Relaxed point defects in Co14Ni (P42/mnm)

Each is one defect in a periodic cell, named by the atoms that it adds and removes. Nearby atoms may have rearranged, and its site needn't be the most stable one. Unless it was free, the lattice is the bulk crystal's, which may come from another functional.

One interstitial Se atom (Co84Ni6Se, net moment 160.2 μB), relaxed in r2SCAN with the lattice free:
91
Lattice="8.5526 0.0548 0.1038 0.0549 8.5526 0.1038 0.1648 0.1647 13.6783" pbc="T T T"
Co 4.003 1.153 0.148
Co 1.156 3.999 0.148
Co 3.427 3.423 0.257
Co 8.035 2.193 0.361
Co 2.197 8.031 0.361
Se 6.575 6.571 1.055
Co 5.91 2.825 1.247
Co 2.829 5.906 1.247
Co 8.195 8.191 1.244
Co 1.495 1.491 1.362
Co 5.604 0.494 2.207
Co 0.498 5.6 2.207
Co 3.8 2.109 2.41
Co 2.113 3.796 2.41
Ni 4.392 4.388 2.371
Co 8.363 3.36 2.455
Co 3.363 8.359 2.455
Co 6.661 4.885 2.64
Co 4.889 6.657 2.64
Co 7.832 1.161 2.809
Co 1.165 7.828 2.809
Co 7.236 7.232 3.435
Co 1.685 1.682 3.601
Co 5.881 2.801 3.556
Co 2.805 5.877 3.556
Co 6.348 0.649 4.639
Co 3.527 3.523 4.647
Co 0.653 6.344 4.639
Ni 0.077 0.074 4.729
Co 4.036 1.236 4.679
Co 1.24 4.032 4.679
Co 5.194 5.19 4.704
Co 8.095 2.424 4.799
Co 7.505 4.721 4.791
Co 4.725 7.501 4.791
Co 2.428 8.091 4.799
Co 5.922 2.816 5.814
Co 2.82 5.918 5.814
Co 7.047 7.043 5.763
Co 1.617 1.613 5.884
Co 5.462 0.399 6.853
Co 7.729 0.965 6.946
Co 3.784 2.085 6.942
Co 2.089 3.78 6.942
Ni 4.349 4.345 6.923
Co 0.403 5.458 6.853
Co 0.969 7.725 6.946
Co 8.311 3.23 7.043
Co 6.604 4.923 7.002
Co 4.927 6.6 7.002
Co 3.234 8.307 7.043
Co 7.105 7.101 8.024
Co 1.649 1.645 8.147
Co 5.865 2.792 8.095
Co 2.796 5.861 8.095
Co 6.264 0.613 9.081
Co 3.514 3.51 9.131
Co 0.617 6.26 9.081
Co 3.95 1.208 9.231
Co 8.052 2.346 9.241
Co 1.212 3.946 9.231
Co 7.481 4.655 9.227
Co 5.184 5.18 9.208
Co 4.659 7.477 9.227
Co 2.35 8.048 9.241
Ni 8.63 8.626 9.168
Co 5.926 2.791 10.35
Co 2.795 5.922 10.35
Co 7.035 7.031 10.308
Co 1.488 1.484 10.506
Co 7.514 0.891 11.062
Co 0.895 7.51 11.062
Co 3.803 2.092 11.402
Co 2.096 3.799 11.402
Ni 4.332 4.328 11.43
Co 5.332 0.357 11.464
Co 6.614 4.902 11.479
Co 0.361 5.328 11.464
Co 4.906 6.61 11.479
Co 8.331 3.04 11.715
Co 3.044 8.327 11.715
Co 7.226 7.222 12.534
Ni 0.412 0.408 12.65
Co 5.925 2.846 12.645
Co 2.85 5.921 12.645
Co 2.006 2.002 12.818
Co 6.531 0.777 13.522
Co 5.161 5.157 13.549
Co 0.781 6.527 13.522
Co 7.57 4.666 13.706
Co 4.67 7.565 13.706
